Relaxed structures from a DFT study of interstitial Si at the C core of the basal 30° Shockley partial in SiC (P63mc)

They can include metastable forms and reference structures, such as a clean host or a free molecule. Learned potentials proposed many of the starting structures, and made any amorphous part.

The defect in the dipole's cell (C448Si449), relaxed in r2SCAN:
897
Lattice="19.1785 -20.1684 -0.681 18.2296 20.1684 0.7312 0 0 12.3107" pbc="T T T"
Si 20.821 -2.2 0.136
C 15.367 -0.338 0.082
C 17.267 -17.957 0.19
Si 20.833 -17.334 0.193
C 20.887 -15.443 0.249
C 20.9 -5.355 0.244
Si 19.111 -4.732 0.233
C 19.056 -2.838 0.163
C 24.434 -2.8 0.186
Si 15.504 -2.224 0.21
Si 26.209 -2.136 0.197
C 15.551 -15.435 0.286
Si 19.113 -14.812 0.26
C 19.142 -12.916 0.293
C 24.501 -12.924 0.317
Si 15.586 -12.291 0.326
Si 20.927 -12.291 0.294
C 15.593 -10.405 0.325
C 20.934 -10.399 0.304
Si 17.372 -9.777 0.304
Si 22.715 -9.763 0.324
C 17.364 -7.884 0.286
C 22.708 -7.861 0.318
Si 15.587 -7.27 0.303
Si 20.921 -7.246 0.285
C 15.567 -5.386 0.276
Si 13.793 -4.777 0.333
Si 24.475 -4.696 0.279
C 13.752 -2.891 0.309
C 13.806 -12.905 0.366
C 10.258 -10.388 0.427
C 26.288 -10.4 0.384
Si 12.037 -9.776 0.377
C 12.033 -7.887 0.359
Si 10.257 -7.276 0.414
Si 26.285 -7.21 0.392
C 10.256 -5.378 0.424
C 26.281 -5.298 0.359
C 10.277 -0.489 0.401
Si 11.908 0.411 0.382
Si 28.07 -9.764 0.451
C 28.067 -7.853 0.476
Si 8.468 -4.788 0.509
Si 29.894 -4.697 0.543
C 31.672 -5.348 0.596
C 8.468 -2.905 0.569
C 29.939 -2.8 0.603
Si 10.203 -2.343 0.59
Si 5.001 -2.217 0.648
C 3.223 -2.843 0.662
Si 31.752 -2.19 0.689
C 5.092 -0.325 0.734
Si 8.624 0.277 0.7
C 31.878 -0.296 0.836
Si 3.331 0.314 0.767
Si 35.418 0.322 0.836
Si 30.141 0.345 0.909
C 3.426 2.202 0.869
Si 7.035 2.802 0.937
C 8.828 2.135 0.99
C 30.2 2.243 1.025
Si 33.737 2.844 0.961
C 7.083 4.694 0.998
Si 5.298 5.342 0.966
Si 7.11 7.865 1.043
Si 28.478 2.971 1.142
Si 10.689 5.307 1.125
Si 32.017 5.372 1.07
C 10.69 7.219 1.127
C 28.489 4.828 1.163
Si 26.709 5.42 1.24
C 26.708 7.299 1.232
Si 12.472 7.86 1.206
Si 28.488 7.903 1.173
C 12.464 9.759 1.214
Si 24.925 10.399 1.228
C 24.928 12.283 1.223
Si 12.471 12.926 1.246
C 24.996 2.253 1.314
C 12.499 4.711 1.259
C 23.181 4.754 1.32
Si 16.076 5.35 1.322
Si 21.403 5.372 1.34
C 16.052 7.247 1.281
C 21.384 7.265 1.308
Si 17.827 7.877 1.302
Si 23.153 7.896 1.284
C 17.818 9.766 1.29
C 23.149 9.777 1.265
Si 14.248 10.393 1.26
Si 19.595 10.399 1.291
C 14.252 12.293 1.28
C 19.602 12.293 1.298
Si 17.825 12.916 1.306
Si 23.156 12.909 1.268
C 17.851 14.805 1.338
C 23.175 14.794 1.299
Si 16.079 15.439 1.337
Si 21.407 15.432 1.335
Si 25.073 0.353 1.436
C 14.337 2.195 1.415
C 19.701 2.215 1.422
Si 12.53 2.833 1.358
Si 17.912 2.836 1.419
Si 23.221 2.865 1.369
C 17.863 4.725 1.353
C 16.13 17.334 1.398
Si 17.919 17.965 1.415
C 23.343 -0.297 1.525
Si 19.805 0.319 1.53
C 17.999 19.859 1.493
C 18.054 -0.325 1.569
Si 14.514 0.299 1.641
C 19.929 -17.96 1.717
Si 18.164 -17.329 1.737
C 16.403 -2.856 1.742
C 21.733 -2.824 1.697
Si 18.158 -2.213 1.691
Si 23.503 -2.181 1.69
C 18.214 -15.44 1.793
Si 16.446 -14.808 1.824
Si 21.789 -14.814 1.798
C 21.819 -12.915 1.831
Si 18.254 -12.294 1.837
C 18.262 -10.405 1.841
Si 20.041 -9.771 1.84
C 20.034 -7.875 1.826
Si 18.253 -7.259 1.818
C 18.231 -5.371 1.783
C 23.584 -5.334 1.82
Si 16.451 -4.748 1.799
Si 21.786 -4.719 1.777
C 27.207 -2.72 1.816
C 12.785 -0.379 1.804
C 16.472 -12.915 1.856
Si 12.925 -12.279 1.915
Si 23.606 -12.293 1.853
C 12.928 -10.4 1.907
C 23.61 -10.395 1.87
Si 14.707 -9.781 1.869
Si 25.394 -9.758 1.914
C 14.701 -7.892 1.85
C 25.388 -7.846 1.92
Si 12.923 -7.287 1.892
Si 23.599 -7.23 1.861
C 12.911 -5.407 1.883
Si 27.191 -4.653 1.904
Si 12.875 -2.254 1.857
Si 9.365 -9.775 1.973
C 9.364 -7.892 1.957
Si 7.586 -7.28 2.024
Si 28.965 -7.221 2.033
Si 11.14 -4.8 1.979
C 11.126 -2.91 2.035
C 7.594 -5.403 2.05
C 28.975 -5.316 2.051
Si 5.83 -4.752 2.109
Si 29.051 -2.158 2.144
Si 32.58 -4.721 2.158
C 5.86 -2.86 2.171
C 32.63 -2.824 2.226
Si 2.345 -2.207 2.212
Si 7.629 -2.247 2.15
C 7.761 -0.359 2.237
Si 34.429 -2.2 2.264
C 2.422 -0.313 2.285
Si 0.665 0.32 2.311
Si 5.992 0.298 2.293
Si 27.634 0.55 2.347
C 34.517 -0.306 2.363
Si 32.759 0.33 2.401
C 6.112 2.183 2.444
Si 4.335 2.827 2.429
C 29.273 -0.292 2.454
C 32.842 2.219 2.495
C 4.389 4.718 2.488
Si 9.778 2.741 2.613
Si 31.09 2.861 2.566
C 9.789 4.656 2.631
C 31.123 4.75 2.615
Si 7.997 5.317 2.562
C 8.008 7.227 2.587
C 27.617 2.369 2.705
Si 29.369 5.417 2.694
C 29.377 7.295 2.704
Si 9.792 7.855 2.655
C 9.787 9.76 2.679
Si 11.568 10.397 2.744
Si 25.849 2.918 2.824
C 25.826 4.792 2.797
Si 13.4 5.346 2.8
Si 24.053 5.397 2.844
C 13.377 7.242 2.761
C 18.721 7.256 2.848
C 24.043 7.283 2.82
Si 15.156 7.871 2.809
Si 20.493 7.884 2.844
Si 25.817 7.903 2.777
C 15.145 9.763 2.805
C 20.486 9.771 2.828
C 25.816 9.78 2.758
Si 16.925 10.396 2.827
Si 22.261 10.402 2.809
C 11.569 12.304 2.77
C 16.931 12.292 2.84
C 22.267 12.291 2.81
Si 15.151 12.917 2.829
Si 20.493 12.915 2.837
C 11.603 2.132 2.869
C 22.354 2.23 2.927
Si 15.244 2.832 2.944
Si 20.575 2.847 2.948
C 15.192 4.72 2.865
C 20.526 4.736 2.89
Si 18.745 5.361 2.885
C 15.177 14.809 2.86
C 20.516 14.802 2.868
Si 18.746 15.437 2.886
C 18.794 17.33 2.942
C 26.053 -0.246 2.99
Si 22.447 0.335 3.044
C 17.04 2.206 2.969
C 20.701 -0.312 3.089
Si 17.176 0.31 3.1
C 19.059 -2.838 3.242
Si 20.821 -2.199 3.215
C 15.448 -0.342 3.156
C 17.267 -17.957 3.267
Si 20.829 -17.331 3.27
C 20.884 -15.441 3.327
Si 19.111 -14.811 3.338
C 20.901 -5.356 3.323
Si 19.112 -4.733 3.311
C 24.449 -2.786 3.263
Si 15.52 -2.229 3.277
Si 26.237 -2.117 3.281
Si 11.816 0.252 3.327
C 15.551 -15.435 3.363
C 13.807 -12.906 3.443
C 19.141 -12.915 3.371
C 24.5 -12.922 3.394
Si 15.587 -12.294 3.403
Si 20.926 -12.291 3.371
C 15.595 -10.41 3.402
C 20.933 -10.399 3.381
Si 17.374 -9.779 3.381
Si 22.715 -9.764 3.402
C 12.034 -7.904 3.438
C 17.369 -7.887 3.363
C 22.708 -7.863 3.396
Si 15.592 -7.274 3.38
Si 20.922 -7.247 3.363
C 15.578 -5.391 3.353
C 26.283 -5.298 3.435
Si 13.805 -4.778 3.4
Si 24.481 -4.689 3.356
C 13.779 -2.895 3.36
C 10.255 -10.392 3.504
C 26.288 -10.4 3.462
Si 12.038 -9.785 3.455
Si 28.07 -9.764 3.528
Si 10.252 -7.305 3.492
Si 26.285 -7.209 3.468
C 10.246 -5.438 3.502
C 28.067 -7.852 3.553
Si 8.477 -4.797 3.589
Si 29.893 -4.698 3.625
Si 10.238 -2.324 3.627
C 31.672 -5.348 3.674
C 8.479 -2.92 3.652
C 3.211 -2.846 3.738
C 29.935 -2.802 3.693
Si 4.983 -2.218 3.724
Si 31.747 -2.186 3.774
C 5.058 -0.325 3.797
Si 3.311 0.316 3.835
C 31.858 -0.293 3.932
Si 8.586 0.268 3.851
Si 35.419 0.322 3.912
C 3.419 2.204 3.946
Si 30.101 0.353 4.005
Si 7.027 2.807 4.019
Si 33.737 2.845 4.038
Si 5.296 5.345 4.043
C 8.809 2.142 4.078
C 30.203 2.241 4.109
C 7.079 4.698 4.076
Si 32.018 5.372 4.147
Si 7.11 7.864 4.12
C 10.222 -0.507 4.159
Si 28.473 2.927 4.228
C 28.484 4.803 4.245
Si 10.697 5.304 4.197
C 10.693 7.218 4.203
C 12.504 4.695 4.322
Si 26.711 5.414 4.318
C 26.708 7.294 4.31
Si 12.473 7.862 4.283
Si 28.486 7.903 4.25
C 12.464 9.76 4.292
C 23.149 9.776 4.342
Si 14.248 10.394 4.337
Si 24.925 10.397 4.305
C 24.927 12.28 4.3
Si 12.471 12.926 4.324
Si 23.155 12.906 4.345
C 24.996 2.262 4.389
Si 12.538 2.801 4.402
Si 23.221 2.866 4.445
C 17.866 4.727 4.433
C 23.18 4.754 4.397
Si 16.079 5.353 4.402
Si 21.403 5.372 4.417
C 16.053 7.249 4.36
C 21.383 7.265 4.386
Si 17.828 7.877 4.381
Si 23.152 7.895 4.361
C 17.818 9.766 4.368
Si 19.596 10.399 4.369
C 14.253 12.294 4.358
C 19.602 12.292 4.375
Si 17.826 12.916 4.384
C 17.851 14.805 4.415
C 23.17 14.79 4.375
Si 16.079 15.439 4.414
Si 21.404 15.431 4.412
Si 25.112 0.37 4.497
C 14.357 2.191 4.48
C 19.705 2.216 4.503
Si 17.918 2.838 4.499
C 16.13 17.334 4.475
Si 17.918 17.965 4.491
C 23.362 -0.288 4.587
Si 19.811 0.32 4.616
C 17.998 19.859 4.568
C 18.067 -0.323 4.66
Si 14.557 0.295 4.665
C 19.927 -17.959 4.796
Si 18.163 -17.329 4.816
C 16.409 -2.855 4.822
C 21.737 -2.82 4.773
Si 18.163 -2.212 4.771
Si 23.508 -2.173 4.763
C 12.869 -0.385 4.76
C 18.213 -15.44 4.872
Si 16.445 -14.808 4.903
Si 21.787 -14.81 4.876
C 16.471 -12.915 4.935
C 21.817 -12.913 4.909
Si 18.253 -12.294 4.915
Si 23.606 -12.293 4.931
C 18.262 -10.406 4.92
C 23.61 -10.395 4.948
Si 14.711 -9.787 4.947
Si 20.041 -9.771 4.918
C 14.71 -7.903 4.927
C 20.034 -7.875 4.904
Si 18.254 -7.259 4.896
Si 23.6 -7.23 4.938
C 18.234 -5.371 4.862
C 23.585 -5.334 4.895
Si 16.454 -4.747 4.876
Si 21.788 -4.717 4.854
C 27.198 -2.73 4.898
Si 12.898 -2.274 4.892
Si 12.925 -12.281 4.993
C 12.93 -10.403 4.986
Si 25.394 -9.757 4.992
C 9.36 -7.905 5.04
C 25.389 -7.845 4.997
Si 12.935 -7.302 4.964
C 12.935 -5.435 4.951
Si 11.163 -4.855 5.019
Si 27.189 -4.656 4.982
C 11.185 -3.024 5.022
Si 9.363 -9.782 5.053
Si 7.585 -7.284 5.101
Si 28.965 -7.222 5.111
C 7.588 -5.409 5.126
C 28.973 -5.319 5.129
Si 5.824 -4.758 5.183
Si 32.582 -4.722 5.235
C 5.839 -2.87 5.243
Si 7.596 -2.249 5.201
Si 29.022 -2.147 5.223
C 32.636 -2.827 5.302
Si 2.34 -2.207 5.291
Si 34.432 -2.2 5.341
C 7.606 -0.36 5.296
C 2.417 -0.313 5.365
C 34.526 -0.306 5.439
Si 0.661 0.32 5.39
Si 5.916 0.306 5.365
C 29.16 -0.262 5.515
Si 32.772 0.331 5.47
C 6.094 2.188 5.52
Si 4.326 2.834 5.506
C 32.846 2.221 5.573
Si 31.095 2.863 5.64
C 4.385 4.722 5.565
Si 8.001 5.315 5.637
Si 9.797 2.747 5.674
C 9.795 4.659 5.704
C 31.125 4.751 5.692
C 8.009 7.226 5.665
Si 9.793 7.855 5.731
C 27.589 2.373 5.778
Si 29.371 5.419 5.764
C 13.376 7.238 5.836
C 29.377 7.296 5.779
C 9.787 9.76 5.757
C 25.813 9.775 5.836
Si 11.569 10.397 5.822
C 11.569 12.304 5.848
C 10.245 -0.519 5.918
C 11.637 2.154 5.924
Si 25.835 2.928 5.899
C 15.191 4.717 5.942
C 25.82 4.798 5.877
Si 13.397 5.339 5.87
Si 24.049 5.399 5.921
C 18.721 7.256 5.927
C 24.04 7.283 5.898
Si 15.155 7.87 5.887
Si 20.493 7.884 5.923
Si 25.816 7.9 5.854
C 15.144 9.762 5.883
C 20.485 9.77 5.906
Si 16.925 10.396 5.905
Si 22.26 10.401 5.886
C 16.931 12.292 5.918
C 22.266 12.29 5.887
Si 15.152 12.917 5.906
Si 20.492 12.914 5.915
C 15.178 14.808 5.938
C 20.514 14.801 5.946
C 25.947 -0.284 6.047
C 17.037 2.206 6.048
C 22.358 2.23 6.006
Si 15.24 2.829 6.015
Si 20.577 2.847 6.028
C 20.527 4.736 5.969
Si 18.746 5.361 5.965
Si 18.745 15.436 5.964
C 18.79 17.33 6.021
Si 22.46 0.336 6.116
Si 27.589 0.554 6.141
C 15.43 -0.336 6.235
C 20.711 -0.311 6.172
Si 11.881 0.269 6.172
Si 17.167 0.311 6.182
C 17.266 -17.957 6.346
Si 20.827 -17.33 6.349
C 19.061 -2.837 6.323
C 24.433 -2.799 6.342
Si 20.824 -2.199 6.294
C 15.55 -15.435 6.442
C 20.884 -15.441 6.405
Si 19.111 -14.81 6.416
C 19.141 -12.915 6.449
Si 20.926 -12.291 6.45
C 17.368 -7.886 6.442
Si 20.922 -7.246 6.441
C 15.577 -5.387 6.43
C 20.902 -5.355 6.401
Si 19.113 -4.731 6.389
Si 24.475 -4.695 6.435
C 13.775 -2.884 6.432
Si 15.519 -2.223 6.351
Si 26.209 -2.136 6.353
C 13.806 -12.906 6.523
C 24.502 -12.925 6.472
Si 15.587 -12.294 6.483
C 15.595 -10.41 6.483
C 20.933 -10.399 6.46
C 26.288 -10.4 6.539
Si 12.038 -9.785 6.533
Si 17.373 -9.778 6.46
Si 22.715 -9.763 6.48
C 12.035 -7.904 6.514
C 22.708 -7.861 6.474
Si 15.592 -7.272 6.456
Si 26.285 -7.21 6.547
C 26.281 -5.298 6.514
Si 13.803 -4.774 6.465
Si 10.259 -2.33 6.465
C 10.256 -10.393 6.585
Si 28.07 -9.764 6.606
C 28.066 -7.853 6.631
Si 10.252 -7.306 6.567
C 10.247 -5.44 6.567
Si 8.479 -4.793 6.65
Si 29.895 -4.697 6.698
C 8.491 -2.909 6.692
Si 8.647 0.248 6.749
C 31.673 -5.348 6.751
C 3.206 -2.847 6.816
C 29.939 -2.8 6.758
Si 4.975 -2.219 6.797
Si 31.752 -2.19 6.844
C 5.038 -0.327 6.886
Si 3.301 0.317 6.922
C 31.878 -0.296 6.991
Si 35.417 0.322 6.993
C 3.416 2.205 7.025
Si 30.141 0.345 7.065
C 8.841 2.115 7.132
Si 7.04 2.789 7.085
Si 33.737 2.844 7.117
Si 5.3 5.34 7.119
C 30.2 2.243 7.18
C 7.087 4.688 7.151
Si 32.017 5.372 7.226
Si 7.111 7.865 7.197
Si 28.478 2.971 7.297
C 28.489 4.828 7.319
Si 10.694 5.307 7.274
C 10.691 7.22 7.28
Si 28.487 7.901 7.33
C 12.5 4.703 7.399
Si 26.709 5.419 7.396
C 16.051 7.246 7.439
C 26.707 7.297 7.388
Si 12.473 7.859 7.36
Si 23.152 7.895 7.439
C 12.464 9.759 7.369
C 17.817 9.766 7.446
C 23.148 9.776 7.421
Si 14.248 10.393 7.415
Si 19.595 10.398 7.447
Si 24.924 10.395 7.383
C 14.253 12.293 7.435
C 24.926 12.277 7.378
Si 12.471 12.926 7.402
Si 23.154 12.905 7.424
C 24.996 2.253 7.47
Si 12.53 2.819 7.46
Si 23.221 2.865 7.526
C 17.863 4.726 7.511
C 23.181 4.753 7.477
Si 16.075 5.35 7.48
Si 21.403 5.372 7.497
C 21.383 7.264 7.464
Si 17.827 7.876 7.459
C 19.602 12.292 7.454
Si 17.825 12.916 7.462
C 17.851 14.805 7.494
C 23.168 14.788 7.453
Si 16.079 15.439 7.493
Si 21.402 15.429 7.489
Si 25.074 0.353 7.593
C 14.34 2.195 7.556
C 19.701 2.216 7.581
Si 17.912 2.837 7.578
C 16.129 17.334 7.555
Si 17.917 17.965 7.572
C 18.053 -0.322 7.742
C 23.344 -0.297 7.683
Si 14.497 0.303 7.725
Si 19.805 0.32 7.696
C 17.997 19.859 7.65
Si 18.16 -2.21 7.85
Si 23.504 -2.181 7.847
C 12.749 -0.365 7.773
C 19.927 -17.959 7.875
Si 18.163 -17.329 7.894
C 18.213 -15.44 7.949
C 18.23 -5.369 7.94
Si 21.786 -4.718 7.934
C 16.403 -2.849 7.899
C 21.734 -2.823 7.855
Si 12.868 -2.247 7.938
Si 16.445 -14.808 7.981
Si 21.79 -14.813 7.953
C 16.472 -12.914 8.014
C 21.819 -12.915 7.987
Si 18.253 -12.293 7.993
Si 23.607 -12.294 8.008
C 18.261 -10.404 7.998
C 23.611 -10.396 8.025
Si 14.708 -9.781 8.024
Si 20.041 -9.77 7.996
C 14.703 -7.892 8.004
C 20.033 -7.874 7.982
Si 12.926 -7.288 8.037
Si 18.252 -7.257 7.974
Si 23.599 -7.23 8.017
C 12.917 -5.408 8.021
C 23.584 -5.334 7.976
Si 16.45 -4.743 7.952
C 11.134 -2.93 8.013
C 27.207 -2.72 7.972
Si 12.925 -12.279 8.072
C 12.929 -10.399 8.066
Si 9.365 -9.775 8.134
Si 25.394 -9.758 8.069
C 9.363 -7.893 8.123
C 25.388 -7.846 8.075
Si 11.146 -4.814 8.062
Si 27.191 -4.653 8.059
Si 7.585 -7.282 8.176
Si 28.965 -7.221 8.188
C 7.591 -5.406 8.195
C 28.975 -5.316 8.206
Si 7.611 -2.248 8.243
Si 5.826 -4.755 8.255
Si 32.58 -4.721 8.314
C 5.85 -2.865 8.309
Si 29.051 -2.158 8.299
C 7.72 -0.362 8.31
C 32.63 -2.824 8.382
Si 2.343 -2.207 8.371
Si 34.429 -2.2 8.421
C 2.417 -0.314 8.45
Si 5.971 0.298 8.409
C 34.518 -0.306 8.52
Si 0.663 0.32 8.472
Si 27.635 0.55 8.503
C 29.273 -0.292 8.609
Si 32.76 0.33 8.557
C 6.112 2.18 8.592
Si 4.335 2.828 8.581
C 4.39 4.717 8.642
C 32.842 2.219 8.651
Si 9.774 2.757 8.739
Si 31.091 2.861 8.722
Si 7.997 5.319 8.714
C 8.007 7.228 8.742
C 9.787 4.663 8.78
C 31.123 4.75 8.771
Si 9.792 7.855 8.81
C 9.787 9.76 8.834
C 27.618 2.37 8.86
Si 29.369 5.417 8.85
C 13.374 7.236 8.915
C 29.376 7.295 8.861
Si 25.817 7.902 8.933
C 25.816 9.779 8.915
Si 11.569 10.397 8.899
C 11.569 12.304 8.926
C 11.605 2.19 8.987
Si 25.85 2.918 8.98
C 15.185 4.712 9.021
C 20.525 4.736 9.047
C 25.826 4.792 8.953
Si 13.392 5.336 8.951
Si 18.744 5.361 9.043
Si 24.053 5.397 8.999
C 18.72 7.255 9.004
C 24.043 7.283 8.976
Si 15.153 7.868 8.965
Si 20.492 7.884 9.001
C 15.143 9.761 8.96
C 20.485 9.77 8.984
Si 16.924 10.395 8.983
Si 22.26 10.401 8.965
C 16.931 12.292 8.996
C 22.267 12.29 8.967
Si 15.151 12.917 8.984
Si 20.493 12.914 8.994
C 15.177 14.809 9.016
C 20.515 14.801 9.025
Si 18.746 15.436 9.042
C 26.055 -0.246 9.146
C 17.023 2.204 9.126
C 22.353 2.23 9.084
Si 15.226 2.823 9.094
Si 20.573 2.848 9.106
C 18.792 17.33 9.101
Si 22.446 0.335 9.202
Si 11.801 0.356 9.156
C 15.366 -0.335 9.311
C 20.7 -0.312 9.251
Si 17.135 0.31 9.258
C 17.267 -17.957 9.424
Si 20.833 -17.333 9.425
C 19.054 -2.837 9.402
C 24.45 -2.787 9.419
Si 15.507 -2.221 9.422
Si 20.819 -2.199 9.373
Si 26.237 -2.117 9.437
C 15.551 -15.435 9.519
C 20.887 -15.443 9.482
Si 19.113 -14.812 9.493
C 19.142 -12.916 9.527
C 24.501 -12.924 9.55
Si 20.927 -12.291 9.527
C 20.933 -10.399 9.537
Si 17.372 -9.776 9.537
C 17.363 -7.882 9.519
Si 15.586 -7.267 9.533
Si 20.921 -7.246 9.519
C 15.565 -5.38 9.507
C 20.899 -5.355 9.479
Si 13.792 -4.769 9.537
Si 19.11 -4.731 9.468
Si 24.481 -4.689 9.512
C 13.751 -2.873 9.488
Si 10.169 -2.395 9.459
C 10.215 -0.519 9.536
C 13.807 -12.905 9.6
Si 15.587 -12.291 9.561
C 15.593 -10.404 9.56
C 26.288 -10.4 9.617
Si 12.037 -9.776 9.611
Si 22.715 -9.764 9.558
C 12.033 -7.887 9.591
C 22.707 -7.863 9.551
Si 10.257 -7.279 9.646
Si 26.286 -7.21 9.624
C 10.254 -5.382 9.646
C 26.284 -5.298 9.59
C 10.257 -10.387 9.663
Si 28.07 -9.764 9.683
C 28.067 -7.853 9.708
Si 8.46 -4.799 9.728
C 31.672 -5.349 9.829
Si 29.893 -4.698 9.781
C 8.453 -2.922 9.766
C 29.935 -2.802 9.848
C 3.221 -2.844 9.894
Si 4.997 -2.218 9.875
Si 31.747 -2.186 9.929
Si 8.578 0.274 9.88
C 5.085 -0.326 9.951
Si 3.327 0.314 9.993
C 31.858 -0.293 10.088
Si 35.419 0.322 10.07
C 3.426 2.202 10.101
Si 30.101 0.353 10.16
C 8.83 2.129 10.211
Si 7.035 2.801 10.166
Si 33.737 2.845 10.194
C 7.084 4.693 10.229
Si 5.298 5.341 10.198
C 30.203 2.241 10.265
Si 32.018 5.372 10.303
Si 7.11 7.865 10.275
Si 28.473 2.927 10.384
C 28.485 4.803 10.4
Si 10.69 5.304 10.354
C 10.69 7.218 10.358
Si 12.471 7.859 10.438
Si 28.487 7.905 10.407
C 12.464 9.758 10.447
C 24.996 2.263 10.544
C 12.495 4.694 10.482
Si 26.711 5.415 10.474
C 16.051 7.245 10.515
C 21.384 7.265 10.541
C 26.71 7.296 10.465
Si 17.827 7.876 10.536
Si 23.153 7.896 10.516
C 17.817 9.766 10.524
C 23.15 9.777 10.498
Si 14.248 10.393 10.493
Si 19.595 10.399 10.524
Si 24.925 10.399 10.461
C 14.252 12.293 10.513
C 19.602 12.292 10.532
C 24.929 12.283 10.456
Si 12.471 12.925 10.479
Si 17.825 12.915 10.54
Si 23.156 12.908 10.501
C 23.174 14.793 10.53
C 14.318 2.182 10.639
Si 12.516 2.804 10.563
Si 23.222 2.866 10.6
C 17.861 4.725 10.588
C 23.181 4.755 10.553
Si 16.073 5.349 10.557
Si 21.403 5.373 10.573
C 17.851 14.805 10.572
Si 16.079 15.439 10.571
Si 21.407 15.432 10.567
C 16.131 17.334 10.632
Si 17.919 17.965 10.649
C 23.363 -0.289 10.742
Si 25.113 0.37 10.653
C 19.696 2.215 10.658
Si 17.907 2.835 10.655
C 18 19.859 10.729
C 18.038 -0.324 10.812
Si 14.47 0.3 10.835
Si 19.795 0.319 10.769
C 21.737 -2.821 10.928
Si 18.149 -2.212 10.927
Si 23.508 -2.174 10.919
C 19.931 -17.961 10.951
Si 18.165 -17.33 10.971
C 18.214 -15.441 11.027
Si 21.79 -14.814 11.031
C 18.225 -5.368 11.017
Si 16.443 -4.743 11.032
Si 21.788 -4.717 11.009
C 16.385 -2.848 10.978
C 12.69 -0.382 10.961
Si 16.446 -14.808 11.058
C 16.472 -12.914 11.091
C 21.819 -12.915 11.064
Si 12.925 -12.277 11.148
Si 18.254 -12.293 11.07
Si 23.607 -12.293 11.086
C 12.928 -10.395 11.142
C 18.261 -10.404 11.075
C 23.611 -10.396 11.103
Si 14.705 -9.776 11.102
Si 20.041 -9.77 11.073
Si 25.394 -9.757 11.147
C 14.696 -7.883 11.082
C 20.031 -7.874 11.059
Si 12.918 -7.274 11.119
Si 18.25 -7.257 11.052
Si 23.6 -7.23 11.093
C 12.903 -5.375 11.107
C 23.585 -5.335 11.05
Si 27.189 -4.656 11.137
C 27.198 -2.73 11.053
Si 12.962 -2.317 11.06
Si 10.915 -0.9 11.101
Si 9.367 -9.769 11.209
C 9.367 -7.881 11.196
C 25.389 -7.845 11.153
Si 11.13 -4.782 11.176
C 11.107 -2.824 11.162
Si 7.586 -7.278 11.257
Si 28.965 -7.223 11.266
C 7.594 -5.399 11.283
C 28.973 -5.32 11.285
Si 5.828 -4.752 11.338
Si 32.582 -4.722 11.391
C 5.865 -2.862 11.396
Si 2.351 -2.207 11.447
Si 7.63 -2.239 11.353
Si 29.022 -2.147 11.378
C 7.714 -0.353 11.436
C 32.635 -2.827 11.457
Si 34.431 -2.2 11.497
C 2.435 -0.313 11.523
Si 0.671 0.319 11.547
Si 5.974 0.299 11.509
C 34.525 -0.306 11.594
Si 32.772 0.331 11.625
C 29.16 -0.262 11.67
C 6.112 2.184 11.673
C 32.846 2.221 11.728
Si 4.336 2.828 11.66
C 4.389 4.718 11.72
Si 9.783 2.754 11.836
Si 31.095 2.863 11.795
C 31.125 4.752 11.847
Si 7.997 5.319 11.794
C 8.007 7.228 11.82
C 27.589 2.373 11.933
C 9.788 4.662 11.863
Si 29.371 5.42 11.919
C 29.378 7.298 11.934
Si 9.792 7.855 11.888
C 9.786 9.76 11.912
C 25.821 4.799 12.032
Si 13.392 5.337 12.029
C 13.374 7.236 11.993
Si 15.153 7.868 12.042
Si 25.818 7.905 12.01
C 15.143 9.761 12.038
C 25.818 9.783 11.992
Si 11.568 10.397 11.977
Si 22.261 10.402 12.042
C 11.569 12.303 12.003
C 22.267 12.292 12.044
C 11.62 2.186 12.109
Si 25.835 2.929 12.054
C 15.184 4.713 12.097
C 20.527 4.736 12.123
Si 18.745 5.361 12.118
Si 24.05 5.401 12.077
C 18.721 7.255 12.081
C 24.042 7.286 12.053
Si 20.493 7.884 12.078
C 20.486 9.771 12.062
Si 16.924 10.395 12.06
C 16.931 12.291 12.074
Si 15.152 12.917 12.062
Si 20.493 12.915 12.071
C 15.178 14.808 12.094
C 20.517 14.803 12.102
Si 18.748 15.437 12.119
C 25.947 -0.284 12.201
C 17.021 2.203 12.202
C 22.356 2.23 12.16
Si 15.224 2.825 12.179
Si 20.575 2.847 12.181
C 18.797 17.331 12.177
C 20.707 -0.313 12.319
Si 17.134 0.309 12.332
Si 22.457 0.335 12.268
Si 27.589 0.554 12.296
